Relaxed structures: amorphous SiO2/HfO2 with an oxide layer of 75% Na and 25% Zr

Each slab has the added oxide between SiO2 below and HfO2 above. Learned potentials melted, quenched and relaxed it. DFT then relaxed only its middle, for up to 12 steps.

A slab (Hf24Na6O103Si24Zr2), relaxed in r2SCAN:
159
Lattice="10.5 0 0 0 10.5 0 0 0 28" pbc="T T F"
O 4.016 4.548 5.082
O 1.372 5.433 5.201
O 9.2 5.596 5.154
O 5.059 8.904 5.163
O 6.581 5.103 5.288
O 3.246 7.139 5.261
O 7.426 7.683 5.327
O 5.934 2.507 5.446
O 7.062 10.428 5.4
O 8.515 2.015 5.549
O 2.529 9.743 5.54
O 0.161 3.307 5.722
Si 2.9 5.617 5.669
Si 7.759 6.128 5.736
Si 5.436 4.038 5.753
Si 3.629 8.592 5.833
Si 6.535 8.962 5.829
O 0.315 0.647 5.852
Si 0.003 4.905 5.875
Si 7.073 1.446 5.979
Si 9.963 1.967 6.252
Si 1.467 10.311 6.625
O 2.956 5.472 7.295
O 7.894 6.068 7.347
O 0.84 8.974 7.343
O 5.168 4.098 7.369
O 10.377 5.223 7.474
O 3.792 8.636 7.469
O 6.391 8.9 7.468
O 7.075 1.338 7.598
O 2.117 0.875 7.699
O 5.305 6.587 7.828
O 9.82 1.981 7.872
Si 4.356 5.309 8.093
O 4.625 1.343 8.177
Si 5.158 8.145 8.21
Si 9.157 5.873 8.327
O 9.652 7.372 8.741
Si 10.416 8.815 8.727
Si 3.16 1.275 8.881
Si 6.129 1.407 8.885
O 9.44 10.117 8.903
Na 1.462 4.699 9.175
Si 9.614 1.229 9.267
O 8.752 4.77 9.471
O 6.299 2.827 9.626
O 4.073 5.11 9.629
O 2.758 2.656 9.696
O 6.486 0.092 9.788
O 4.889 8.417 9.761
O 3.202 0.071 9.965
O 8.569 2.19 9.958
O 0.828 8.73 10.058
O 0.408 1.253 10.268
Si 7.639 3.651 10.277
O 6.575 4.958 10.68
Si 4.065 9.445 10.719
Si 5.011 4.947 10.988
Si 2.797 3.28 11.283
Si 6.691 9.964 11.326
O 2.099 4.725 11.44
O 2.956 8.552 11.497
Si 1.335 8.772 11.585
O 4.385 3.542 11.664
O 7.069 8.455 11.812
O 5.092 10.1 11.766
O 7.864 0.424 11.883
Si 0.672 1.239 11.866
O 7.887 3.321 11.912
O 4.638 6.202 11.92
O 2.012 2.127 12.158
O 0.945 10.181 12.305
O 0.945 7.511 12.503
Si 8.248 1.863 12.562
O 9.901 1.76 12.738
Hf 2.78 6.426 12.834
Na 9.179 7.689 13.135
Hf 5.999 7.687 13.541
Na 6.164 3.782 13.77
O 7.329 1.848 13.866
O 3.956 7.667 13.947
O 5.907 9.556 14.22
O 2.639 5.374 14.394
O 5.702 5.864 14.429
O 7.648 7.623 14.858
Hf 6.637 0.524 15.287
Na 3.791 9.571 15.465
O 5.047 1.547 15.727
Zr 4.207 6.142 15.749
Na 1.361 4.041 15.849
Na 10.443 0.123 15.941
O 8.367 1.202 16.125
O 3.137 7.648 16.478
O 3.606 4.476 16.764
Hf 7.622 7.801 16.856
O 6.463 9.546 16.87
O 9.34 8.889 17.013
O 9.786 3.914 17.136
O 5.921 6.467 17.137
O 6.516 3.511 17.273
Hf 4.562 2.628 17.363
O 2.561 10.035 17.38
Zr 8.409 2.49 17.626
O 2.582 2.454 17.83
O 8.238 6.252 18.143
O 0.142 0.996 18.162
O 1.168 6.22 18.249
Hf 2.692 8.008 18.343
O 4.783 1.133 18.61
Hf 6.394 5.103 18.587
Hf 2.086 0.741 18.734
Hf 2.686 4.767 18.706
Hf 9.932 5.173 18.676
Hf 9.505 9.911 18.722
O 7.902 0.873 18.768
O 3.767 6.402 18.823
Hf 6.067 10.147 18.793
O 4.606 3.886 19.154
O 8.05 3.913 19.234
O 7.758 8.843 19.209
O 4.418 8.963 19.205
O 0.936 9.074 19.229
O 0.903 3.853 19.309
O 2.666 5.014 20.848
O 6.168 5.016 20.848
O 9.666 5.014 20.847
O 2.665 10.267 20.86
O 6.168 10.265 20.858
O 9.664 10.266 20.863
O 2.666 2.486 21.047
O 6.164 2.487 21.048
O 9.665 2.487 21.049
O 2.666 7.74 21.052
O 6.165 7.739 21.051
O 9.666 7.739 21.053
Hf 0.916 3.601 21.329
Hf 4.415 3.6 21.331
Hf 7.914 3.601 21.33
Hf 0.916 8.854 21.345
Hf 4.417 8.852 21.342
Hf 7.916 8.853 21.343
Hf 2.665 1.017 22.442
Hf 6.165 1.015 22.441
Hf 9.664 1.019 22.443
Hf 2.665 6.262 22.434
Hf 6.165 6.262 22.434
Hf 9.665 6.261 22.434
O 0.915 4.966 22.804
O 4.417 4.966 22.805
O 7.918 4.967 22.804
O 0.916 10.22 22.819
O 4.42 10.218 22.816
O 7.913 10.22 22.819
O 0.916 2.162 22.859
O 4.414 2.16 22.862
O 7.913 2.162 22.86
O 0.916 7.406 22.863
O 4.414 7.406 22.864
O 7.913 7.407 22.863

A slab (Hf24Na6O103Si24Zr2), relaxed in r2SCAN:
159
Lattice="10.5 0 0 0 10.5 0 0 0 29" pbc="T T F"
O 4.233 2.712 5.524
O 6.726 3.791 5.454
O 1.91 1.123 5.913
O 9.252 4.657 5.95
Si 5.255 3.833 6.139
O 4.84 5.424 6.118
O 0.233 6.815 6.267
O 0.331 9.541 6.289
Si 3.357 1.663 6.44
Si 7.985 3.82 6.482
O 4.16 0.255 6.668
O 8.543 8.26 6.743
O 8.288 2.269 6.801
Si 10.364 5.351 6.906
Si 10.164 8.204 6.902
Si 1.011 0.326 7.015
O 1.026 4.237 7.048
O 6.202 9.382 7.142
O 4.175 7.852 7.274
Si 4.406 6.244 7.484
Si 4.647 9.438 7.521
O 10.489 1.35 7.72
O 2.946 2.609 7.721
O 5.408 3.419 7.736
Si 7.622 9.087 7.796
O 7.623 4.59 7.872
O 3.037 5.492 7.874
Si 8.918 1.454 8.039
Si 2.288 4.052 8.05
O 8.337 10.475 8.132
O 1.908 10.267 8.239
O 9.9 5.67 8.438
O 10.433 8.205 8.516
Si 6.268 4.406 8.725
O 5.475 5.844 8.692
O 4.267 9.809 9.062
O 7.386 8.302 9.181
O 8.599 2.178 9.436
Si 10.288 6.881 9.444
O 1.897 3.817 9.586
Si 2.789 10.38 9.597
O 6.766 4.02 10.21
O 2.703 1.356 10.302
O 1.064 6.563 10.342
O 9.099 6.989 10.572
Si 7.651 7.612 10.564
Si 7.689 2.682 10.686
O 2.222 9.518 10.819
O 6.471 1.635 11.022
Si 2.507 3.214 10.99
O 4.187 3.139 11.155
O 3.45 7.199 11.371
Si 2.098 6.258 11.53
O 6.684 7.591 11.738
O 2.5 4.754 11.754
Na 5.159 5.426 11.834
O 8.723 2.998 11.854
Si 5.176 2.103 11.956
O 1.482 2.519 12.076
Hf 2.136 0.487 12.275
O 0.123 0.278 12.514
O 4.358 0.854 12.541
Na 5.993 9.524 12.844
Si 3.16 7.883 12.87
O 1.785 6.923 13.044
O 5.896 2.955 13.126
Zr 9.915 1.993 13.156
O 2.782 9.32 13.403
O 4.58 7.504 13.579
O 8.199 1.049 13.82
O 5.547 5.149 14.201
O 1.868 1.065 14.336
Na 0.605 9.286 14.365
Si 6.125 3.636 14.593
Si 5.129 6.575 14.791
Na 4.211 0.929 14.852
O 7.66 3.69 15.026
O 10.202 2.746 15.064
Si 8.111 0.401 15.27
O 6.465 7.313 15.34
O 6.718 9.923 15.309
O 9.394 9.968 15.587
O 5.212 2.876 15.67
Na 1.776 5.455 15.783
Hf 1.414 2.01 15.938
O 3.938 6.538 15.851
O 2.666 3.478 16.131
Si 6.671 8.601 16.279
O 8.07 1.306 16.64
Hf 8.712 3.434 16.753
O 2.901 0.952 17.058
O 7.74 5.048 17.317
O 7.909 8.473 17.289
O 10.433 4.448 17.374
O 5.436 8.612 17.384
O 0.216 1.283 17.52
Hf 4.154 3.01 17.458
O 0.156 8.563 17.563
Na 9.281 6.643 17.678
Zr 9.419 10.131 17.719
O 5.274 1.257 17.796
O 5.092 4.805 17.774
Hf 4.08 6.607 17.86
O 2.435 5.705 18.143
O 2.961 8.318 18.084
Hf 3.973 10.124 18.181
O 7.839 2.982 18.693
O 2.503 3.056 18.835
Hf 6.755 4.831 19.026
Hf 0.996 4.702 19.064
O 7.855 10.222 19.114
Hf 6.663 1.44 19.219
Hf 1.347 1.46 19.236
Hf 1.259 8.453 19.182
Hf 6.801 8.328 19.253
O 7.743 6.641 19.413
O 2.551 10.314 19.519
O 0.319 6.62 19.622
O 5.218 6.825 19.552
O 0.028 10.124 19.618
O 0.067 3.002 19.747
O 5.423 3.096 19.663
O 5.335 10.029 19.698
O 1.258 1.375 21.312
O 6.508 1.378 21.311
O 1.255 4.866 21.313
O 6.507 4.868 21.313
O 1.254 8.367 21.309
O 6.504 8.371 21.308
O 3.98 1.368 21.512
O 9.229 1.37 21.506
O 3.978 4.866 21.512
O 9.228 4.869 21.509
O 3.975 8.364 21.506
O 9.227 8.37 21.5
Hf 5.095 3.118 21.799
Hf 10.344 3.119 21.796
Hf 5.09 6.616 21.795
Hf 10.341 6.619 21.792
Hf 5.089 10.116 21.793
Hf 10.341 10.12 21.791
Hf 2.506 1.365 22.899
Hf 7.756 1.368 22.895
Hf 2.504 4.863 22.901
Hf 7.756 4.869 22.898
Hf 2.503 8.362 22.896
Hf 7.755 8.368 22.892
O 1.211 3.118 23.274
O 3.654 3.114 23.325
O 6.462 3.121 23.275
O 8.903 3.117 23.319
O 1.207 6.615 23.268
O 3.649 6.616 23.323
O 6.46 6.623 23.266
O 8.9 6.622 23.317
O 1.208 10.12 23.265
O 3.648 10.111 23.319
O 6.459 10.122 23.265
O 8.9 10.116 23.317

A slab (Hf24Na6O103Si24Zr2), relaxed in r2SCAN:
159
Lattice="10.5 0 0 0 10.5 0 0 0 28" pbc="T T F"
O 4.544 0.043 5.143
O 7.251 0.693 5.059
O 0.292 7.362 5.09
O 1.915 9.595 5.214
O 9.718 9.804 5.175
O 3.735 7.748 5.284
O 5.562 2.706 5.532
O 0.119 4.393 5.507
Si 5.759 1.071 5.696
Si 0.486 8.895 5.659
Si 3.477 9.357 5.665
Si 8.717 0.44 5.791
O 9.642 1.796 5.789
O 4.323 5.068 5.789
Si 0.344 5.976 5.986
Si 3.5 6.407 6.246
Si 5.507 4.121 6.404
Si 10.071 3.192 6.501
O 6.832 5.11 6.536
O 1.92 6.02 6.464
O 9.479 6.137 6.916
O 2.879 1.592 7.069
O 5.866 0.78 7.292
O 8.721 3.647 7.266
O 0.529 8.757 7.293
O 3.595 9.379 7.293
O 8.28 10.356 7.262
Si 8.234 5.179 7.403
O 0.654 3.058 7.718
O 4.152 6.838 7.673
O 6.113 8.684 7.678
O 5.189 3.599 7.912
Si 6.819 10.139 7.945
Si 1.744 1.836 8.058
Si 4.563 8.34 8.097
O 0.574 0.648 8.289
Si 0.458 9.596 8.665
O 7.969 5.592 8.92
Na 9.223 2.067 9.406
Si 5.491 3.315 9.488
O 2.079 2.374 9.627
O 1.676 9.102 9.618
O 9.662 9.504 9.641
O 6.889 10.235 9.55
Na 1.032 4.391 9.699
O 4.371 8.494 9.666
O 7.128 3.273 9.757
O 4.644 2.014 10.025
Si 8.047 4.616 10.243
O 4.981 4.503 10.476
O 9.539 4.229 10.636
Si 3.185 1.946 10.753
Si 1.96 9.55 11.144
Si 6.764 10.011 11.147
O 2.753 0.438 11.231
Si 4.44 8.183 11.231
Si 9.537 9.856 11.224
O 7.256 5.473 11.36
O 9.336 0.948 11.559
O 4.921 6.745 11.587
O 8.117 9.197 11.646
O 6.739 1.004 11.719
Si 5.679 5.325 11.713
O 2.93 8.438 11.826
O 5.479 9.284 11.797
O 0.49 9.461 11.911
O 3.079 2.877 12.051
Si 8.052 1.521 12.502
O 8.087 3.081 12.6
Na 1.369 6.91 12.889
O 5.564 4.852 13.219
O 2.754 5.224 13.295
O 0.896 3.325 13.405
Si 2.478 3.631 13.384
Zr 9.58 4.21 13.383
O 9.736 6.122 13.652
O 8.042 0.748 13.927
Na 4.432 9.689 14.155
O 5.279 1.361 14.318
O 4.055 7.41 14.509
O 3.356 3.331 14.748
Hf 4.319 5.498 14.657
Na 0.459 9.957 14.797
Si 6.715 0.829 14.908
O 1.076 7.625 14.86
O 8.985 3.965 15.191
O 2.62 9.78 15.485
O 6.364 9.878 15.505
Hf 9.878 6.792 15.626
O 6.92 2.12 15.894
Hf 4.83 2.575 15.961
Hf 2.663 7.794 16.009
O 9.38 8.637 15.989
O 5.634 4.465 16.085
O 3.575 5.987 16.578
Hf 7.719 3.922 16.726
O 8.246 5.896 16.948
O 0.682 6.15 16.984
O 0.653 0.446 17.052
O 4.398 0.981 17.165
O 4.094 8.803 17.375
Hf 2.511 10.306 17.443
O 7.921 0.197 17.465
Zr 5.918 9.636 17.49
Hf 9.689 9.725 17.685
O 1.562 8.52 17.834
O 3.728 3.385 17.854
O 8.888 2.999 17.987
O 6.877 8.125 18.113
O 6.247 2.813 18.299
Hf 4.286 5.237 18.251
Hf 7.953 6.654 18.815
Hf 0.783 6.805 18.831
O 9.58 8.018 18.777
Hf 7.88 1.573 18.903
Na 0.603 2.395 18.914
Hf 4.518 1.92 19.059
O 6.141 5.584 19.13
O 2.792 0.799 19.222
O 2.626 5.745 19.223
O 6.011 0.416 19.258
O 9.591 0.5 19.333
O 9.701 5.584 19.321
O 0.898 3.893 20.897
O 4.397 3.891 20.895
O 7.894 3.893 20.898
O 0.899 9.144 20.894
O 4.396 9.14 20.896
O 7.895 9.143 20.893
O 0.898 1.17 21.09
O 4.396 1.167 21.09
O 7.896 1.169 21.089
O 0.896 6.418 21.088
O 4.396 6.415 21.09
O 7.896 6.418 21.089
Hf 2.646 0.053 21.381
Hf 6.146 0.053 21.38
Hf 9.646 0.055 21.377
Hf 2.645 5.302 21.378
Hf 6.145 5.302 21.381
Hf 9.645 5.304 21.381
Hf 0.898 2.638 22.481
Hf 4.397 2.637 22.479
Hf 7.897 2.638 22.48
Hf 0.897 7.888 22.477
Hf 4.397 7.886 22.479
Hf 7.897 7.889 22.477
O 9.646 9.181 22.846
O 2.646 1.488 22.908
O 6.147 1.488 22.906
O 9.646 1.49 22.905
O 2.647 3.929 22.852
O 6.144 3.929 22.853
O 9.646 3.932 22.854
O 2.645 6.738 22.903
O 6.146 6.738 22.906
O 9.646 6.741 22.905
O 2.646 9.179 22.853
O 6.147 9.179 22.852

A slab (Hf24Na6O103Si24Zr2), relaxed in r2SCAN:
159
Lattice="10.5 0 0 0 10.5 0 0 0 28" pbc="T T F"
O 6.674 5.241 5.165
O 9.338 4.465 5.305
O 5.724 2.921 5.409
O 8.583 6.984 5.394
O 5.652 0.36 5.538
O 3.814 4.537 5.62
O 0.122 8.522 5.636
O 7.84 9.416 5.632
O 0.932 2.723 5.681
Si 8.158 5.497 5.794
O 5.369 8.294 5.785
O 1.144 0.239 5.879
Si 5.435 4.437 5.863
O 3.397 1.702 5.972
O 3.029 6.829 6.001
Si 9.041 8.372 6.05
Si 5.002 1.686 6.155
Si 6.322 9.556 6.198
Si 0.051 3.935 6.259
Si 1.845 1.586 6.381
O 1.177 5.092 6.481
O 2.973 9.179 6.526
Si 1.333 9.261 6.483
Si 2.759 5.348 6.582
Si 4.019 7.942 6.616
O 5.596 4.886 7.426
O 8.157 5.403 7.422
O 5.412 1.902 7.7
O 9.838 3.473 7.654
O 8.956 8.503 7.672
O 6.14 9.698 7.816
O 1.737 1.59 8.001
O 0.969 8.95 8.04
O 4.577 7.365 8.053
O 3.217 5.222 8.165
Si 8.679 4.283 8.472
Si 4.744 5.787 8.479
O 9.903 0.354 8.734
Si 9.995 9.21 8.685
O 7.448 3.324 8.93
Si 6.184 2.326 9.053
Si 0.767 1.236 9.275
Si 5.796 9.938 9.373
O 6.559 0.867 9.758
O 4.225 10.112 9.75
O 5.052 3.126 9.88
O 9.133 4.66 9.903
O 5.575 6.021 9.873
O 1.681 0.277 10.248
O 0.39 2.585 10.165
O 6.428 8.703 10.222
O 9.895 8.693 10.162
O 2.587 3.887 10.474
O 8.108 6.772 10.63
Si 6.514 7.131 10.734
Si 3.165 0.098 10.911
Na 8.581 10.47 10.863
Si 3.908 3.103 11.013
Na 1.22 7.718 10.986
Si 1.07 3.845 11.065
O 0.423 5.42 11.135
Si 9.232 5.683 11.107
O 3.616 1.567 11.444
O 3.159 9.555 12.13
O 4.444 3.906 12.271
O 6.048 7.056 12.26
O 3.309 6.928 12.448
O 1.154 3.427 12.616
O 8.82 5.379 12.611
O 8.383 0.295 13.011
Zr 4.671 5.649 13.179
Si 2.774 8.295 13.208
O 8.227 2.97 13.251
O 1.197 8.231 13.312
Na 7.253 8.794 13.454
Si 8.002 4.484 13.734
Si 8.601 1.54 13.95
O 6.462 4.8 13.879
Na 10.318 9.737 14.07
O 10.197 1.61 14.438
Zr 1.313 2.712 14.429
Na 5.074 2.846 14.383
Na 0.022 6.647 14.444
O 3.566 8.405 14.637
O 3.632 4.885 14.715
O 2.884 1.66 14.852
O 8.805 8.238 14.895
O 8.799 4.83 15.073
O 7.769 1.486 15.344
O 1.49 3.705 16.194
O 2.16 6.677 16.529
O 2.183 9.987 16.601
Hf 3.356 1.149 16.737
O 4.378 3.05 16.735
Hf 3.24 4.965 16.671
O 4.684 6.564 16.699
Hf 3.419 8.328 16.653
O 4.739 10.144 16.652
O 10.043 10.151 16.711
O 10.106 6.587 16.765
Hf 8.916 8.345 16.761
O 9.498 3.077 17.047
Hf 8.743 5.057 17.048
Hf 8.665 1.155 17.103
O 7.593 9.756 17.439
O 7.63 6.889 17.465
O 6.923 4.526 17.749
O 1.878 1.531 18.078
O 7.007 1.588 18.166
Hf 0.662 3.194 18.215
Hf 5.881 6.444 18.244
Hf 0.881 10.072 18.237
Hf 5.656 3.082 18.289
Hf 0.946 6.67 18.281
Hf 5.896 10.212 18.28
O 1.927 4.829 18.373
O 2.136 8.346 18.441
O 4.998 8.338 18.645
O 4.541 1.285 18.725
O 4.597 4.857 18.74
O 10.06 8.383 18.716
O 9.957 1.267 18.79
O 9.901 4.929 18.768
O 0.616 3.11 20.396
O 5.865 3.096 20.39
O 0.624 6.616 20.406
O 5.872 6.591 20.397
O 0.622 10.101 20.399
O 5.87 10.093 20.394
O 3.335 3.099 20.582
O 8.588 3.106 20.589
O 3.342 6.602 20.594
O 8.594 6.604 20.601
O 3.341 10.1 20.591
O 8.591 10.1 20.595
Hf 4.452 1.35 20.871
Hf 9.701 1.355 20.876
Hf 4.455 4.849 20.873
Hf 9.706 4.854 20.885
Hf 4.457 8.35 20.878
Hf 9.71 8.355 20.89
Hf 1.867 3.103 21.979
Hf 7.113 3.099 21.977
Hf 1.873 6.604 21.989
Hf 7.119 6.597 21.986
Hf 1.868 10.103 21.984
Hf 7.117 10.098 21.982
O 5.816 1.349 22.348
O 0.567 1.362 22.35
O 3.011 1.354 22.401
O 8.258 1.351 22.401
O 3.017 4.849 22.4
O 5.82 4.842 22.351
O 8.263 4.847 22.41
O 0.575 4.858 22.359
O 5.822 8.346 22.355
O 0.573 8.362 22.37
O 3.017 8.355 22.406
O 8.263 8.351 22.412

A slab (Hf24Na6O103Si24Zr2), relaxed in r2SCAN:
159
Lattice="10.5 0 0 0 10.5 0 0 0 28" pbc="T T F"
O 9.456 5.36 5.02
O 6.75 5.894 5.042
O 4.896 7.964 5.016
O 4.37 0.25 5.316
O 0.571 7.324 5.316
O 1.628 4.806 5.402
O 2.514 9.02 5.417
O 4.18 5.397 5.474
Si 5.356 6.507 5.635
Si 4.083 9.208 5.74
O 6.089 2.103 5.783
O 3.513 2.834 5.761
Si 8.049 5.33 5.847
Si 0.357 5.767 5.755
O 0.042 10.028 5.77
Si 1.043 8.726 5.977
Si 4.574 1.642 6.134
Si 3.06 4.377 6.075
O 7.927 3.803 6.355
O 8.487 1.21 6.552
Si 7.349 2.369 6.763
Si 9.803 0.37 6.974
O 8.207 6.273 7.167
O 5.62 6.753 7.218
O 4.476 9.098 7.321
O 0.142 5.611 7.376
O 1.114 8.47 7.569
O 4.504 1.344 7.739
O 0.369 1.413 7.679
O 2.906 4.525 7.698
O 9.441 9.755 8.103
Si 4.758 7.742 8.155
O 6.78 2.412 8.3
Si 9.351 6.058 8.281
O 3.315 7.041 8.321
Na 2.23 1.018 8.67
Si 0.017 8.71 8.727
Na 6.62 4.534 8.898
Si 2.709 5.669 8.934
O 9.593 7.421 9.077
Si 5.252 1.193 9.179
O 9.04 4.946 9.439
Na 8.305 1.069 9.499
O 5.448 8.166 9.536
O 6.285 0.068 9.698
O 3.969 0.249 9.875
O 1.627 6.5 9.905
O 4.983 2.582 9.998
O 3.359 4.702 10.036
O 0.845 9.044 10.074
Si 4.834 9.467 10.458
Si 1.914 7.949 10.723
Si 4.396 3.781 10.806
O 3.394 8.505 10.818
Si 9.021 4.596 11.047
O 8.349 3.081 11.073
O 5.651 4.784 11.051
O 7.926 5.645 11.72
O 5.387 9.633 12.011
O 10.251 4.652 12.058
O 3.74 3.233 12.183
O 7.151 1.081 12.333
O 1.377 7.769 12.284
Si 6.526 5.1 12.377
Si 7.875 2.483 12.545
O 2.794 5.65 12.522
Na 9.147 7.554 12.724
Si 6.526 10.198 13.002
O 6.843 3.645 13.121
Si 2.993 4.214 13.21
O 7.662 9.098 13.317
O 5.82 6.084 13.37
Si 2.225 6.912 13.385
O 9.162 2.45 13.506
O 1.672 3.609 13.9
Zr 10.145 4.086 14.105
O 3.394 7.558 14.276
O 1.166 6.291 14.474
O 6.193 0.059 14.588
O 3.841 4.437 14.578
O 9.173 5.812 14.652
O 9.495 8.744 15.04
Na 5.492 2.617 15.197
Zr 4.929 6.482 15.161
Hf 7.61 9.266 15.425
O 6.732 7.38 15.57
Hf 10.437 7.277 15.812
O 8.486 3.559 15.909
O 0.475 3.38 15.959
Hf 2.378 4.185 16.04
O 5.883 4.862 15.966
Hf 7.716 5.425 16.083
O 8.6 0.435 16.635
O 3.244 2.379 16.615
O 3.522 5.818 16.688
Hf 9.564 2.232 16.947
O 8.915 6.855 17.026
O 1.062 5.886 17.095
O 1.015 8.562 17.149
O 4.434 8.253 17.324
O 0.959 1.111 17.384
Hf 2.632 7.444 17.676
O 7.154 8.998 17.682
Si 2.29 1.98 17.894
O 7.295 5.29 18.21
O 7.69 2.243 18.278
O 2.035 3.564 18.287
Na 4.879 5.185 18.417
O 9.911 3.615 18.508
Hf 7.983 0.135 18.612
Hf 8.096 7.463 18.724
Hf 0.847 9.984 18.787
Hf 0.848 5.069 18.888
O 9.45 8.978 18.968
O 2.738 8.955 19.111
Hf 4.941 9.041 19.076
O 2.591 1.097 19.223
Hf 8.136 3.877 19.207
O 6.059 0.278 19.294
O 9.772 0.948 19.339
O 2.512 6.241 19.323
O 9.622 6.118 19.44
O 6.127 7.382 19.47
O 0.918 4.957 20.984
O 4.425 4.958 20.986
O 7.918 4.954 20.988
O 0.917 10.207 20.984
O 4.428 10.207 20.985
O 7.918 10.205 20.988
O 0.917 2.23 21.177
O 4.42 2.232 21.179
O 7.917 2.23 21.184
O 0.919 7.481 21.176
O 4.422 7.482 21.18
O 7.92 7.48 21.182
Hf 2.669 1.118 21.468
Hf 6.168 1.114 21.473
Hf 9.667 1.115 21.471
Hf 2.67 6.367 21.468
Hf 6.17 6.365 21.472
Hf 9.668 6.366 21.47
Hf 0.919 3.701 22.566
Hf 4.42 3.701 22.568
Hf 7.918 3.701 22.571
Hf 0.921 8.951 22.567
Hf 4.423 8.951 22.569
Hf 7.921 8.95 22.571
O 2.668 4.994 22.938
O 6.168 4.991 22.945
O 9.667 4.993 22.942
O 2.671 10.244 22.937
O 6.17 10.241 22.947
O 9.669 10.243 22.943
O 2.667 2.553 22.992
O 6.166 2.551 22.998
O 9.669 2.553 22.995
O 2.67 7.804 22.993
O 6.171 7.8 22.997
O 9.672 7.803 22.994

A slab (Hf24Na6O103Si24Zr2), relaxed in r2SCAN:
159
Lattice="10.5 0 0 0 10.5 0 0 0 28" pbc="T T F"
O 3.771 7.743 5.02
O 9.585 5.311 5.123
O 9.465 2.635 5.246
O 9.933 0.17 5.298
O 1.26 6.575 5.297
O 5.697 9.625 5.3
O 1.648 9.165 5.398
O 7.476 1.032 5.661
Si 2.315 7.725 5.716
O 9.752 8.157 5.676
O 6.062 6.858 5.791
Si 5.131 8.196 5.807
Si 10.224 6.617 5.861
Si 9.016 1.282 6.014
O 4.958 1.707 5.997
Si 0.182 9.459 6.014
Si 6.038 0.501 6.123
Si 9.757 3.975 6.051
O 5.662 4.224 6.365
O 0.708 3.971 6.769
Si 4.71 3.021 6.935
O 3.136 3.356 6.963
Si 5.891 5.716 6.965
O 8.655 4.036 7.24
O 2.402 7.455 7.326
O 9.818 6.382 7.433
O 4.741 8.423 7.378
O 9.345 1.273 7.635
O 0.458 9.829 7.59
O 6.136 0.165 7.683
Si 1.774 3.389 7.834
O 4.539 5.926 7.857
O 7.151 5.95 7.954
Si 8.667 5.42 8.074
Si 3.788 7.325 8.133
O 1.317 1.88 8.265
Si 0.189 0.711 8.423
O 5.104 2.772 8.479
Si 5.496 1.109 8.958
O 1.734 4.358 9.092
O 4.2 0.206 9.421
O 9.049 5.321 9.613
O 3.628 7.958 9.61
O 10.339 0.528 9.968
Na 9.441 3.174 10.149
O 6.468 1.198 10.251
Si 3.605 9.462 10.313
Na 0.125 6.847 10.383
Si 2.174 4.085 10.6
O 2.047 9.809 10.578
O 3.594 3.31 10.691
Na 7.275 5.479 11.189
O 2.281 5.584 11.176
Si 0.547 10.095 11.152
O 1.076 3.138 11.379
O 7.72 3.253 11.407
O 10.199 8.825 11.492
Si 6.892 1.963 11.691
O 4.411 9.317 11.694
Na 7.934 9.082 11.91
O 6.303 7.466 12.114
Si 4.016 2.984 12.233
O 0.68 0.656 12.425
O 5.468 2.41 12.45
O 7.56 0.866 12.733
Si 1.33 2.117 12.68
Si 2.79 5.78 12.74
Si 4.974 8.097 12.67
O 2.938 1.921 12.802
O 3.686 7.08 12.863
O 3.757 4.429 12.988
O 1.389 5.773 13.516
O 0.788 2.811 14.011
O 5.089 8.777 14.16
O 8.102 3.084 14.646
Na 1.104 9.832 14.637
Zr 7.947 1.113 14.762
Na 4.828 4.206 14.983
Hf 0.965 4.508 15.014
O 9.566 0.227 15.302
O 6.119 0.325 15.404
O 9.556 5.236 15.386
Si 4.801 9.793 15.359
O 3.305 10.415 15.415
Si 8.12 4.435 15.509
O 6.737 5.239 15.488
O 2.786 4.975 15.55
O 4.968 9.208 16.903
O 7.987 1.49 17.106
O 0.875 4.107 17.084
O 8.211 4.103 17.14
O 1.059 9.436 17.073
O 1.098 1.446 17.23
O 4.691 4.123 17.246
O 1.072 6.629 17.308
O 4.62 6.626 17.312
O 8.068 9.472 17.286
Hf 9.848 0.1 17.415
Hf 2.736 0.248 17.432
O 4.585 1.295 17.456
Zr 2.922 5.388 17.504
O 8.123 6.63 17.459
Hf 6.398 0.162 17.637
Hf 6.314 5.443 17.585
Hf 9.854 5.486 17.708
Hf 1.139 8.094 18.727
Hf 1.053 2.793 18.76
Hf 4.599 2.798 18.785
Hf 8.113 2.778 18.781
Hf 4.627 8.037 18.776
Hf 8.104 8.116 18.817
O 2.944 9.242 18.771
O 2.789 3.934 18.915
O 6.433 3.968 19.002
O 9.899 9.211 18.956
O 9.795 1.424 19.128
O 9.821 3.995 19.096
O 6.292 9.24 19.091
O 2.765 1.454 19.222
O 6.432 1.459 19.247
O 2.864 6.75 19.235
O 6.317 6.718 19.253
O 9.904 6.748 19.292
O 1.095 2.612 20.904
O 4.601 2.612 20.898
O 8.099 2.613 20.901
O 1.1 7.863 20.915
O 4.602 7.864 20.915
O 8.103 7.866 20.916
O 1.099 0.086 21.102
O 4.6 0.084 21.101
O 8.1 0.085 21.109
O 1.101 5.337 21.102
O 4.601 5.338 21.098
O 8.1 5.34 21.103
Hf 2.85 1.202 21.385
Hf 6.349 1.2 21.386
Hf 9.849 1.203 21.39
Hf 2.851 6.455 21.395
Hf 6.35 6.455 21.395
Hf 9.851 6.456 21.397
Hf 1.099 3.866 22.489
Hf 4.6 3.865 22.483
Hf 8.098 3.864 22.487
Hf 1.1 9.119 22.497
Hf 4.599 9.119 22.498
Hf 8.1 9.117 22.501
O 2.851 2.573 22.854
O 6.348 2.571 22.855
O 9.846 2.573 22.862
O 2.852 5.013 22.916
O 6.347 5.012 22.916
O 9.849 5.013 22.916
O 2.85 7.825 22.869
O 6.351 7.823 22.87
O 9.853 7.825 22.872
O 2.85 10.269 22.919
O 6.346 10.266 22.922
O 9.851 10.268 22.923
